Relaxed structures from a DFT study of the coincidence interface of Ru(0001) with Ta-terminated WC-type TaN(0001)

They can include metastable forms and reference structures, such as a clean host or a free molecule. Learned potentials proposed many of the starting structures, and made any amorphous part.

A slab (N39Ru64Ta52), relaxed in r2SCAN with the first 26 atoms held:
155
Lattice="10.8172 0 0 -5.4086 9.368 0 0 0 30.3902" pbc="T T F"
N 2.926 0.709 22.948
N 5.838 1.429 22.948
N 8.751 2.15 22.948
N 0.846 2.871 22.948
N 3.758 3.591 22.948
N 6.671 4.312 22.948
N -1.234 5.032 22.948
N 1.678 5.753 22.948
N 4.59 6.474 22.948
N -3.315 7.194 22.948
N -0.402 7.915 22.948
N 2.51 8.636 22.948
N -5.395 9.356 22.948
Ta 4.59 0.228 24.39
Ta 7.503 0.949 24.39
Ta -0.402 1.67 24.39
Ta 2.51 2.39 24.39
Ta 5.422 3.111 24.39
Ta 8.335 3.831 24.39
Ta 0.43 4.552 24.39
Ta 3.342 5.273 24.39
Ta 6.255 5.993 24.39
Ta -1.65 6.714 24.39
Ta 1.262 7.435 24.39
Ta 4.174 8.155 24.39
Ta -3.731 8.876 24.39
Ru -0.096 1.966 7.183
Ru 2.614 1.977 7.183
Ru 5.321 1.981 7.181
Ru 8.025 1.97 7.181
Ru -1.453 4.308 7.181
Ru 1.255 4.309 7.17
Ru 3.965 4.31 7.181
Ru 6.671 4.312 7.197
Ru 2.619 6.648 7.166
Ru 5.327 6.646 7.181
Ru -2.795 6.655 7.181
Ru -0.097 6.652 7.166
Ru -4.14 8.993 7.183
Ru -1.441 9.003 7.17
Ru 1.264 9.003 7.166
Ru 3.972 8.991 7.17
Ru -0.082 0.404 9.241
Ru 2.614 0.418 9.241
Ru 5.319 0.429 9.222
Ru 8.047 0.413 9.221
Ru -1.444 2.749 9.245
Ru 1.254 2.746 9.241
Ru 3.965 2.753 9.245
Ru -0.108 5.083 9.222
Ru 2.606 5.07 9.221
Ru -4.144 7.434 9.245
Ru 1.262 7.435 9.189
Ru 3.984 7.424 9.222
Ru -1.458 7.453 9.221
Ru 6.674 2.75 9.255
Ru -2.796 5.096 9.255
Ru 5.316 5.09 9.255
Ru 1.218 4.292 11.334
Ru 2.616 6.627 11.272
Ru -0.114 6.666 11.272
Ru -1.437 9.044 11.334
Ru 1.285 9.011 11.272
Ru 4.005 8.967 11.334
Ru -0.099 1.945 11.37
Ru 8.039 1.949 11.371
Ru 2.597 1.99 11.37
Ru 5.313 1.992 11.378
Ru -1.459 4.296 11.378
Ru 3.94 4.309 11.371
Ru 6.671 4.312 11.378
Ru 5.34 6.647 11.378
Ru -2.784 6.678 11.371
Ru -4.12 9.001 11.37
Ru 1.262 7.435 13.256
Ru -0.049 0.336 13.548
Ru 8.071 0.284 13.477
Ru 5.463 0.441 13.489
Ru 2.656 0.481 13.548
Ru 1.179 2.751 13.548
Ru 6.708 2.779 13.544
Ru 5.325 5.046 13.544
Ru -2.838 5.11 13.544
Ru 2.482 5.113 13.477
Ru -0.191 5.201 13.489
Ru 3.922 7.293 13.489
Ru -1.358 7.539 13.477
Ru -1.476 2.723 13.591
Ru 3.959 2.794 13.591
Ru -4.106 7.419 13.591
Ta 1.262 7.435 15.746
Ta 4.49 0.185 15.788
Ta 7.472 1.016 15.796
Ta -0.374 1.692 15.799
Ta 2.515 2.355 15.799
Ta 5.417 3.097 15.8
Ta 8.349 3.834 15.8
Ta 0.517 4.487 15.788
Ta 3.415 5.265 15.796
Ta 6.245 6.004 15.8
Ta -1.693 6.654 15.796
Ta 4.187 8.264 15.788
Ta -3.764 8.889 15.799
N 1.704 5.747 17.23
N -0.42 7.895 17.23
N 2.502 8.661 17.23
N 0.02 0.008 17.29
N 2.906 0.704 17.29
N 5.805 1.419 17.254
N 8.753 2.152 17.274
N 0.86 2.855 17.29
N 3.758 3.588 17.274
N 6.671 4.312 17.252
N -1.209 5.008 17.254
N 4.599 6.508 17.254
N -3.317 7.196 17.274
Ta 1.262 7.435 18.643
Ta 4.585 0.222 18.666
Ta 7.493 0.95 18.664
Ta -0.403 1.671 18.679
Ta 2.511 2.391 18.679
Ta 5.418 3.112 18.669
Ta 8.336 3.827 18.669
Ta 0.438 4.55 18.666
Ta 3.348 5.281 18.664
Ta 6.258 5.997 18.669
Ta -1.646 6.705 18.664
Ta 4.172 8.163 18.666
Ta -3.731 8.874 18.679
N 2.927 0.706 20.113
N 5.835 1.428 20.104
N 8.747 2.149 20.107
N 0.847 2.873 20.113
N 3.76 3.595 20.107
N 6.671 4.312 20.104
N -1.231 5.03 20.104
N 1.68 5.758 20.098
N 4.591 6.478 20.104
N -3.312 7.191 20.107
N -0.399 7.91 20.098
N 2.504 8.635 20.098
N -5.397 9.356 20.113
Ta 4.59 0.227 21.54
Ta 7.501 0.948 21.54
Ta -0.403 1.67 21.545
Ta 2.511 2.391 21.545
Ta 5.422 3.111 21.541
Ta 8.335 3.831 21.541
Ta 0.431 4.553 21.54
Ta 3.343 5.275 21.54
Ta 6.255 5.993 21.541
Ta -1.649 6.712 21.54
Ta 1.262 7.435 21.534
Ta 4.173 8.156 21.54
Ta -3.731 8.875 21.545

A slab (N39Ru65Ta52), relaxed in r2SCAN with the first 26 atoms held:
156
Lattice="10.8172 0 0 -5.4086 9.368 0 0 0 30.3902" pbc="T T F"
N 0.003 0 22.948
N 2.915 0.72 22.948
N 5.828 1.441 22.948
N 8.74 2.161 22.948
N 0.835 2.882 22.948
N 3.747 3.603 22.948
N 6.66 4.323 22.948
N -1.245 5.044 22.948
N 1.667 5.765 22.948
N 4.58 6.485 22.948
N -3.325 7.206 22.948
N -0.413 7.926 22.948
N 2.499 8.647 22.948
Ta 4.58 0.24 24.39
Ta 7.492 0.96 24.39
Ta -0.413 1.681 24.39
Ta 2.499 2.402 24.39
Ta 5.412 3.122 24.39
Ta 8.324 3.843 24.39
Ta 0.419 4.563 24.39
Ta 3.331 5.284 24.39
Ta 6.244 6.005 24.39
Ta -1.661 6.725 24.39
Ta 1.251 7.446 24.39
Ta 4.164 8.167 24.39
Ta -3.741 8.887 24.39
Ru 0.651 2.242 7.123
Ru 3.357 2.232 7.116
Ru 6.064 2.24 7.111
Ru 8.776 2.235 7.133
Ru -0.691 4.589 7.126
Ru 1.997 4.586 7.106
Ru 4.719 4.58 7.107
Ru 7.425 4.584 7.11
Ru -2.044 6.926 7.131
Ru 0.659 6.93 7.117
Ru 3.364 6.932 7.108
Ru 6.073 6.922 7.116
Ru -3.401 9.261 7.134
Ru -0.697 9.273 7.122
Ru 2.021 9.278 7.118
Ru 4.715 9.269 7.125
Ru 3.353 5.371 9.14
Ru 6.093 5.365 9.149
Ru 0.659 0.676 9.201
Ru 3.353 0.667 9.177
Ru 6.065 0.674 9.182
Ru 8.777 0.679 9.187
Ru -0.69 3.029 9.19
Ru 1.992 3.012 9.165
Ru 4.711 3 9.152
Ru 7.426 3.023 9.175
Ru -2.044 5.365 9.187
Ru 0.648 5.381 9.164
Ru -3.396 7.703 9.192
Ru -0.693 7.716 9.19
Ru 2.006 7.727 9.163
Ru 4.737 7.711 9.165
Ru 1.967 4.592 11.238
Ru 4.728 4.583 11.187
Ru 3.377 6.971 11.219
Ru 0.642 2.23 11.31
Ru 3.317 2.2 11.268
Ru 6.082 2.22 11.252
Ru 8.78 2.244 11.3
Ru -0.672 4.613 11.316
Ru 7.436 4.577 11.31
Ru -2.031 6.927 11.314
Ru 6.096 6.896 11.309
Ru 0.66 6.975 11.296
Ru -3.41 9.247 11.344
Ru 4.738 9.245 11.32
Ru -0.704 9.291 11.327
Ru 2.007 9.298 11.319
Ru 4.67 3.009 13.244
Ru 3.339 5.372 13.18
Ru 1.957 3.063 13.444
Ru 6.034 5.224 13.422
Ru 2.123 7.746 13.446
Ru 3.274 0.677 13.533
Ru 8.807 0.72 13.453
Ru -0.729 3.041 13.473
Ru 7.432 2.962 13.474
Ru -2.009 5.33 13.518
Ru 0.733 5.464 13.463
Ru -3.363 7.612 13.523
Ru 4.737 7.566 13.466
Ru -0.687 7.762 13.493
Ru 0.626 0.651 13.619
Ru 6.016 0.738 13.62
Ru 3.631 4.087 15.272
Ta 0.982 7.643 15.72
Ta 4.233 8.626 15.723
Ta 4.526 0.197 15.81
Ta 7.553 0.979 15.773
Ta -0.411 1.838 15.782
Ta 2.424 2.124 15.842
Ta 5.676 2.908 15.75
Ta 8.337 3.9 15.763
Ta 0.45 4.577 15.776
Ta 6.209 6.122 15.763
Ta 3.157 6.239 15.768
Ta -1.729 6.716 15.783
Ta -3.746 8.836 15.798
N 6.666 4.317 17.224
N 0.03 0.027 17.325
N 2.913 0.659 17.34
N 5.821 1.414 17.304
N 8.756 2.2 17.258
N 0.856 2.865 17.286
N -1.238 5.064 17.252
N 1.622 5.815 17.26
N 4.603 6.526 17.303
N -3.338 7.202 17.287
N -0.473 7.932 17.322
N 2.484 8.699 17.251
N 3.755 3.51 17.355
Ta 3.332 5.271 18.62
Ta 4.574 0.229 18.698
Ta 7.491 0.97 18.667
Ta -0.409 1.697 18.677
Ta 2.504 2.389 18.685
Ta 5.412 3.112 18.654
Ta 8.327 3.853 18.657
Ta 0.423 4.582 18.658
Ta 6.234 6.002 18.655
Ta -1.67 6.722 18.678
Ta 1.239 7.463 18.655
Ta 4.164 8.183 18.656
Ta -3.748 8.876 18.696
N -0.003 0.005 20.114
N 2.915 0.713 20.13
N 5.829 1.44 20.114
N 8.74 2.17 20.106
N 0.834 2.892 20.113
N 3.749 3.607 20.096
N 6.658 4.327 20.1
N -1.243 5.046 20.104
N 1.669 5.771 20.092
N 4.574 6.487 20.096
N -3.333 7.199 20.116
N -0.414 7.922 20.117
N 2.496 8.652 20.101
Ta 7.492 0.963 21.541
Ta -0.414 1.684 21.544
Ta 2.499 2.403 21.546
Ta 5.413 3.124 21.537
Ta 8.323 3.845 21.538
Ta 0.421 4.566 21.537
Ta 3.331 5.286 21.526
Ta 6.24 6.004 21.537
Ta -1.662 6.724 21.546
Ta 1.252 7.446 21.537
Ta 4.16 8.167 21.537
Ta 4.58 0.24 21.551
Ta -3.744 8.886 21.551

A slab (N39Ru63Ta52), relaxed in r2SCAN with the first 26 atoms held:
154
Lattice="10.8172 0 0 -5.4086 9.368 0 0 0 30.3902" pbc="T T F"
N 0 0.002 22.948
N 2.912 0.722 22.948
N 5.825 1.443 22.948
N 8.737 2.164 22.948
N 0.832 2.884 22.948
N 3.744 3.605 22.948
N 6.657 4.326 22.948
N -1.248 5.046 22.948
N 1.664 5.767 22.948
N 4.576 6.487 22.948
N -3.328 7.208 22.948
N -0.416 7.929 22.948
N 2.496 8.649 22.948
Ta 4.576 0.242 24.39
Ta 7.489 0.963 24.39
Ta -0.416 1.683 24.39
Ta 2.496 2.404 24.39
Ta 5.408 3.124 24.39
Ta 8.321 3.845 24.39
Ta 0.416 4.566 24.39
Ta 3.328 5.286 24.39
Ta 6.241 6.007 24.39
Ta -1.664 6.728 24.39
Ta 1.248 7.448 24.39
Ta 4.16 8.169 24.39
Ta -3.745 8.889 24.39
Ru 2.188 0.501 7.24
Ru 4.884 0.495 7.245
Ru 7.594 0.508 7.245
Ru 10.301 0.513 7.241
Ru 0.835 2.841 7.246
Ru 3.526 2.835 7.241
Ru 6.237 2.844 7.246
Ru 8.948 2.839 7.241
Ru -0.506 5.176 7.242
Ru 2.184 5.184 7.24
Ru 4.887 5.184 7.225
Ru 7.598 5.179 7.226
Ru -1.869 7.517 7.246
Ru 0.842 7.522 7.245
Ru 3.545 7.53 7.244
Ru 6.246 7.528 7.225
Ru 0.835 1.277 9.305
Ru 3.533 1.272 9.304
Ru 6.232 1.279 9.3
Ru 8.943 1.289 9.304
Ru -0.522 3.625 9.306
Ru 2.19 3.625 9.305
Ru 4.876 3.622 9.279
Ru 7.583 3.622 9.293
Ru -1.862 5.952 9.281
Ru 0.844 5.965 9.304
Ru 3.544 5.976 9.291
Ru 6.244 5.964 9.258
Ru -3.215 8.296 9.292
Ru -0.511 8.299 9.3
Ru 2.189 8.317 9.298
Ru 4.899 8.319 9.278
Ru 2.187 0.467 11.417
Ru 4.876 0.471 11.417
Ru 7.574 0.53 11.416
Ru 10.285 0.537 11.425
Ru 0.834 2.844 11.407
Ru 3.515 2.811 11.425
Ru 6.192 2.835 11.399
Ru 8.918 2.858 11.419
Ru -0.477 5.183 11.426
Ru 2.216 5.206 11.416
Ru 4.931 5.22 11.368
Ru 7.546 5.202 11.374
Ru -1.836 7.489 11.401
Ru 0.867 7.533 11.417
Ru 6.254 7.473 11.368
Ru 3.555 7.578 11.396
Ru 7.388 3.716 13.533
Ru 4.769 3.76 13.516
Ru -1.918 5.803 13.523
Ru 3.733 6.112 13.524
Ru -3.199 8.078 13.53
Ru 5.067 8.346 13.516
Ru 3.472 1.196 13.622
Ru 0.849 1.343 13.579
Ru 6.146 1.28 13.585
Ru 8.909 1.381 13.624
Ru -0.479 3.584 13.575
Ru 2.127 3.619 13.574
Ru 0.95 5.965 13.623
Ru -0.463 8.239 13.587
Ru 2.224 8.401 13.584
Ta 6.239 5.998 15.603
Ta 4.607 0.25 15.82
Ta 7.493 0.917 15.818
Ta -0.422 1.665 15.818
Ta 2.514 2.39 15.815
Ta 5.498 3.063 15.796
Ta 8.385 3.842 15.803
Ta 0.409 4.567 15.815
Ta 3.295 5.217 15.799
Ta -1.666 6.815 15.796
Ta 1.214 7.451 15.819
Ta 4.073 8.108 15.792
Ta -3.773 8.935 15.797
N 6.679 4.327 17.203
N 4.572 6.455 17.2
N -3.348 7.216 17.203
N 2.916 0.715 17.285
N 5.841 1.422 17.302
N 8.737 2.154 17.284
N 0.833 2.876 17.263
N 3.773 3.575 17.259
N -1.243 5.074 17.262
N 1.661 5.76 17.285
N -0.413 7.939 17.302
N 2.477 8.634 17.3
N 5.377 9.349 17.257
Ta 6.24 6.001 18.607
Ta 4.575 0.237 18.687
Ta 7.491 0.958 18.687
Ta -0.42 1.678 18.676
Ta 2.499 2.393 18.675
Ta 5.417 3.119 18.666
Ta 8.325 3.849 18.664
Ta 0.419 4.564 18.676
Ta 3.336 5.272 18.663
Ta -1.669 6.729 18.667
Ta 1.249 7.44 18.687
Ta 4.156 8.156 18.665
Ta -3.755 8.881 18.663
N 2.907 0.717 20.111
N 5.826 1.442 20.117
N 8.739 2.165 20.111
N 0.832 2.88 20.108
N 3.749 3.6 20.105
N 6.658 4.332 20.09
N -1.249 5.046 20.106
N 1.668 5.759 20.111
N 4.585 6.477 20.089
N -3.338 7.2 20.09
N -0.42 7.924 20.117
N 2.499 8.642 20.116
N 5.405 9.362 20.105
Ta 4.575 0.24 21.548
Ta 7.49 0.961 21.548
Ta -0.416 1.681 21.544
Ta 2.496 2.401 21.544
Ta 5.41 3.125 21.54
Ta 8.321 3.846 21.539
Ta 0.416 4.564 21.544
Ta 3.331 5.283 21.539
Ta 6.241 6.005 21.527
Ta -1.667 6.726 21.54
Ta 1.249 7.445 21.548
Ta 4.161 8.164 21.54
Ta -3.747 8.886 21.539

A slab (N39Ru64Ta52), relaxed in r2SCAN with the first 26 atoms held:
155
Lattice="10.8172 0 0 -5.4086 9.368 0 0 0 30.3902" pbc="T T F"
N 2.909 0.719 22.948
N 5.821 1.44 22.948
N 8.734 2.161 22.948
N 0.829 2.881 22.948
N 3.741 3.602 22.948
N 6.653 4.323 22.948
N -1.251 5.043 22.948
N 1.661 5.764 22.948
N 4.573 6.484 22.948
N -3.332 7.205 22.948
N -0.419 7.926 22.948
N 2.493 8.646 22.948
N 5.405 9.367 22.948
Ta 4.573 0.239 24.39
Ta 7.486 0.96 24.39
Ta -0.419 1.68 24.39
Ta 2.493 2.401 24.39
Ta 5.405 3.122 24.39
Ta 8.318 3.842 24.39
Ta 0.413 4.563 24.39
Ta 3.325 5.283 24.39
Ta 6.237 6.004 24.39
Ta -1.667 6.725 24.39
Ta 1.245 7.445 24.39
Ta 4.157 8.166 24.39
Ta -3.748 8.886 24.39
Ru -0.009 1.56 7.192
Ru 2.699 1.568 7.19
Ru 5.407 1.562 7.194
Ru 8.104 1.554 7.19
Ru -1.367 3.899 7.184
Ru 1.345 3.9 7.182
Ru 4.054 3.9 7.194
Ru 6.755 3.903 7.194
Ru -2.707 6.248 7.182
Ru -0.003 6.244 7.178
Ru 2.71 6.236 7.184
Ru 5.414 6.242 7.19
Ru -4.057 8.591 7.192
Ru -1.353 8.598 7.184
Ru 1.353 8.584 7.182
Ru 4.056 8.581 7.192
Ru 2.699 0.016 9.246
Ru 5.42 0.005 9.242
Ru 1.34 2.338 9.249
Ru 9.448 2.331 9.246
Ru -0.019 4.672 9.222
Ru 2.699 4.667 9.242
Ru 8.097 4.693 9.242
Ru -4.058 7.034 9.249
Ru -1.357 7.044 9.222
Ru 1.367 7.016 9.222
Ru 4.069 7.018 9.246
Ru 2.708 9.361 9.249
Ru 4.052 2.338 9.258
Ru 6.761 2.341 9.258
Ru 5.404 4.686 9.258
Ru 5.405 9.367 9.253
Ru -1.397 3.886 11.335
Ru 1.306 3.892 11.339
Ru -0.003 6.244 11.286
Ru 2.736 6.216 11.335
Ru -2.695 6.287 11.339
Ru -1.349 8.631 11.335
Ru 1.379 8.554 11.339
Ru 8.099 1.523 11.384
Ru -0.035 1.551 11.371
Ru 2.674 1.588 11.384
Ru 5.414 1.563 11.376
Ru 4.051 3.893 11.376
Ru 6.751 3.908 11.376
Ru 5.443 6.253 11.384
Ru -4.052 8.618 11.371
Ru 4.077 8.564 11.371
Ru -0.156 4.733 13.411
Ru 1.381 6.867 13.411
Ru -1.235 7.132 13.411
Ru 5.519 0.013 13.506
Ru 2.657 4.577 13.506
Ru 8.04 4.774 13.506
Ru 2.744 0.077 13.55
Ru 4.099 2.336 13.563
Ru 9.373 2.339 13.55
Ru 1.229 2.396 13.55
Ru 6.739 2.383 13.563
Ru 5.378 4.646 13.563
Ru 4.1 6.949 13.55
Ru -3.952 7.102 13.55
Ru 2.714 9.235 13.55
Ru 5.405 9.367 13.569
Ta 4.49 0.204 15.787
Ta 7.501 1 15.785
Ta -0.367 1.649 15.809
Ta 2.52 2.367 15.785
Ta 5.405 3.122 15.806
Ta 8.389 3.788 15.787
Ta 0.533 4.524 15.791
Ta 3.337 5.372 15.787
Ta 6.195 5.997 15.785
Ta -1.761 6.64 15.791
Ta 1.218 7.568 15.791
Ta 4.158 8.227 15.809
Ta -3.801 8.856 15.809
N 5.805 1.438 17.244
N 3.747 3.617 17.244
N 6.663 4.31 17.244
N -1.222 5.019 17.239
N 1.667 5.801 17.239
N -0.455 7.912 17.239
N 2.882 0.708 17.277
N 8.757 2.143 17.277
N 0.851 2.869 17.277
N 4.577 6.513 17.277
N -3.353 7.192 17.277
N 2.493 8.672 17.277
N 5.405 9.367 17.301
Ta 4.563 0.237 18.663
Ta 7.48 0.96 18.669
Ta -0.414 1.68 18.681
Ta 2.496 2.405 18.669
Ta 5.405 3.122 18.663
Ta 8.324 3.834 18.663
Ta 0.421 4.566 18.661
Ta 3.329 5.293 18.663
Ta 6.24 5.999 18.669
Ta -1.669 6.716 18.661
Ta 1.238 7.451 18.661
Ta 4.155 8.17 18.681
Ta -3.75 8.882 18.681
N 2.91 0.72 20.109
N 5.818 1.439 20.101
N 8.733 2.161 20.109
N 0.834 2.885 20.109
N 3.743 3.606 20.101
N 6.656 4.32 20.101
N -1.248 5.041 20.101
N 1.661 5.768 20.101
N 4.574 6.484 20.109
N -3.331 7.199 20.109
N -0.423 7.924 20.101
N 2.487 8.648 20.109
N 5.405 9.367 20.118
Ta 4.572 0.239 21.54
Ta 7.484 0.96 21.542
Ta -0.418 1.681 21.546
Ta 2.494 2.402 21.542
Ta 5.405 3.122 21.539
Ta 8.319 3.841 21.54
Ta 0.414 4.564 21.54
Ta 3.325 5.285 21.54
Ta 6.238 6.002 21.542
Ta -1.667 6.723 21.54
Ta 1.243 7.446 21.54
Ta 4.156 8.166 21.546
Ta -3.747 8.885 21.546

A periodic cell (N39Ru96Ta52), relaxed in r2SCAN with the first 42 atoms held:
187
Lattice="10.8172 0 0 -5.4086 9.368 0 -5.4086 3.1227 23.8692" pbc="T T T"
Ru -0.046 1.542 1.152
Ru 8.016 1.461 1.189
Ru 2.66 1.69 1.189
Ru -1.348 3.868 1.181
Ru 1.404 4.001 1.177
Ru -2.651 6.147 1.177
Ru -0.004 6.244 1.171
Ru 5.537 6.214 1.189
Ru 2.725 6.269 1.181
Ru -4.056 8.632 1.152
Ru -1.39 8.596 1.181
Ru 1.235 8.585 1.177
Ru 4.089 8.559 1.152
Ru 5.303 1.584 1.329
Ru 6.787 3.802 1.329
Ru 4.123 3.979 1.329
N 0.848 2.87 21.304
N 3.747 3.616 21.335
N -4.156 4.309 21.335
N -1.231 5.017 21.34
N 1.672 5.795 21.34
N -6.237 6.51 21.3
N -3.352 7.193 21.304
N -0.453 7.921 21.34
N 2.492 8.669 21.304
N -5.413 9.367 21.277
N -2.526 10.082 21.3
N 0.396 10.808 21.335
N -7.475 11.509 21.3
Ta 5.404 3.122 22.787
Ta -2.441 3.787 22.788
Ta 0.52 4.523 22.79
Ta 3.342 5.363 22.788
Ta -4.619 5.991 22.79
Ta -1.757 6.651 22.79
Ta 1.225 7.559 22.79
Ta -6.657 8.221 22.754
Ta -3.798 8.862 22.754
Ta -0.914 9.583 22.788
Ta -8.734 10.367 22.79
Ta -5.783 11.018 22.754
Ta -2.886 11.743 22.79
Ru -1.382 2.306 3.333
Ru 1.317 2.349 3.344
Ru -0.006 4.678 3.304
Ru -4.038 7.048 3.344
Ru -1.36 7.029 3.304
Ru 1.353 7.026 3.304
Ru 4.096 7.02 3.333
Ru 2.709 9.336 3.344
Ru -5.413 9.367 3.321
Ru -2.726 9.407 3.333
Ru 6.751 2.296 3.403
Ru 4.016 2.369 3.403
Ru -2.696 4.664 3.352
Ru 2.71 4.704 3.352
Ru 5.446 4.7 3.403
Ru -0.027 9.365 3.352
Ru -1.357 3.893 5.446
Ru 1.341 3.908 5.446
Ru -2.701 6.247 5.446
Ru -0.004 6.244 5.427
Ru 2.708 6.249 5.446
Ru -1.364 8.591 5.446
Ru 1.347 8.578 5.446
Ru 8.11 1.539 5.465
Ru -0.015 1.558 5.454
Ru 2.681 1.569 5.465
Ru 5.393 1.557 5.491
Ru 4.055 3.914 5.491
Ru 6.765 3.894 5.491
Ru 5.422 6.256 5.465
Ru -4.057 8.597 5.454
Ru 4.059 8.578 5.454
Ru -1.37 2.331 7.62
Ru 1.331 2.34 7.624
Ru 4.046 2.338 7.63
Ru 6.762 2.337 7.63
Ru -2.713 4.694 7.611
Ru -0.021 4.675 7.59
Ru 2.693 4.674 7.611
Ru 5.405 4.69 7.63
Ru -4.053 7.04 7.624
Ru -1.355 7.044 7.59
Ru 1.364 7.014 7.59
Ru 4.068 7.019 7.62
Ru -5.413 9.367 7.62
Ru -2.711 9.384 7.62
Ru 0.007 9.365 7.611
Ru 2.71 9.353 7.624
Ru -0.033 1.55 9.745
Ru 5.414 1.561 9.748
Ru -1.402 3.891 9.707
Ru 1.305 3.891 9.709
Ru 4.048 3.893 9.748
Ru 6.751 3.911 9.748
Ru -0.004 6.244 9.66
Ru 2.733 6.211 9.707
Ru -2.697 6.287 9.709
Ru -4.055 8.616 9.745
Ru -1.344 8.631 9.707
Ru 1.379 8.555 9.709
Ru 4.075 8.566 9.745
Ru 8.102 1.525 9.754
Ru 2.672 1.584 9.754
Ru 5.439 6.256 9.754
Ru -0.129 4.726 11.762
Ru 1.373 6.895 11.762
Ru -1.256 7.111 11.762
Ru -1.442 2.341 11.901
Ru 1.239 2.393 11.906
Ru 4.093 2.351 11.904
Ru 6.728 2.372 11.904
Ru 2.657 4.598 11.853
Ru 5.392 4.643 11.904
Ru -2.761 4.763 11.853
Ru 4.095 6.951 11.901
Ru -3.961 7.094 11.906
Ru 2.71 9.246 11.906
Ru -5.413 9.367 11.929
Ru -2.666 9.441 11.901
Ru 0.091 9.373 11.853
Ta 2.521 2.367 14.156
Ta 5.404 3.122 14.178
Ta -2.433 3.792 14.156
Ta 0.53 4.53 14.163
Ta 3.334 5.368 14.156
Ta -4.625 5.996 14.156
Ta -1.756 6.639 14.163
Ta 1.213 7.564 14.163
Ta -6.661 8.224 14.174
Ta -3.799 8.858 14.174
Ta -0.914 9.574 14.156
Ta 2.091 10.37 14.156
Ta -5.779 11.02 14.174
N -2.061 2.144 15.643
N 0.852 2.869 15.64
N 3.747 3.616 15.614
N -4.156 4.31 15.614
N -1.224 5.019 15.611
N 1.667 5.8 15.611
N 4.575 6.513 15.643
N -3.356 7.191 15.64
N -0.455 7.913 15.611
N 2.491 8.674 15.64
N -2.526 10.076 15.643
N 0.397 10.807 15.614
N -5.413 9.367 15.659
Ta 2.496 2.406 17.037
Ta 5.404 3.122 17.037
Ta -2.493 3.833 17.035
Ta 0.421 4.567 17.034
Ta 3.328 5.295 17.035
Ta -4.578 5.998 17.037
Ta -1.67 6.715 17.034
Ta 1.236 7.452 17.034
Ta -6.664 8.171 17.043
Ta -3.751 8.881 17.043
Ta -0.848 9.605 17.035
Ta 2.069 10.329 17.037
Ta -5.823 11.049 17.043
N 0.836 2.89 18.473
N 3.743 3.609 18.474
N -4.16 4.317 18.474
N -1.246 5.039 18.474
N 1.661 5.772 18.474
N -6.243 6.483 18.472
N -3.329 7.194 18.473
N -0.428 7.922 18.474
N 2.481 8.649 18.473
N -5.413 9.367 18.47
N -2.5 10.089 18.472
N 0.404 10.807 18.474
N -7.495 11.528 18.472
Ta 5.404 3.122 19.914
Ta -2.493 3.835 19.91
Ta 0.421 4.568 19.914
Ta 3.327 5.293 19.91
Ta -4.577 5.998 19.908
Ta -1.669 6.715 19.914
Ta 1.235 7.451 19.914
Ta -6.664 8.169 19.896
Ta -3.75 8.882 19.896
Ta -0.846 9.604 19.91
Ta -8.749 10.328 19.908
Ta -5.824 11.05 19.896
Ta -2.913 11.776 19.908
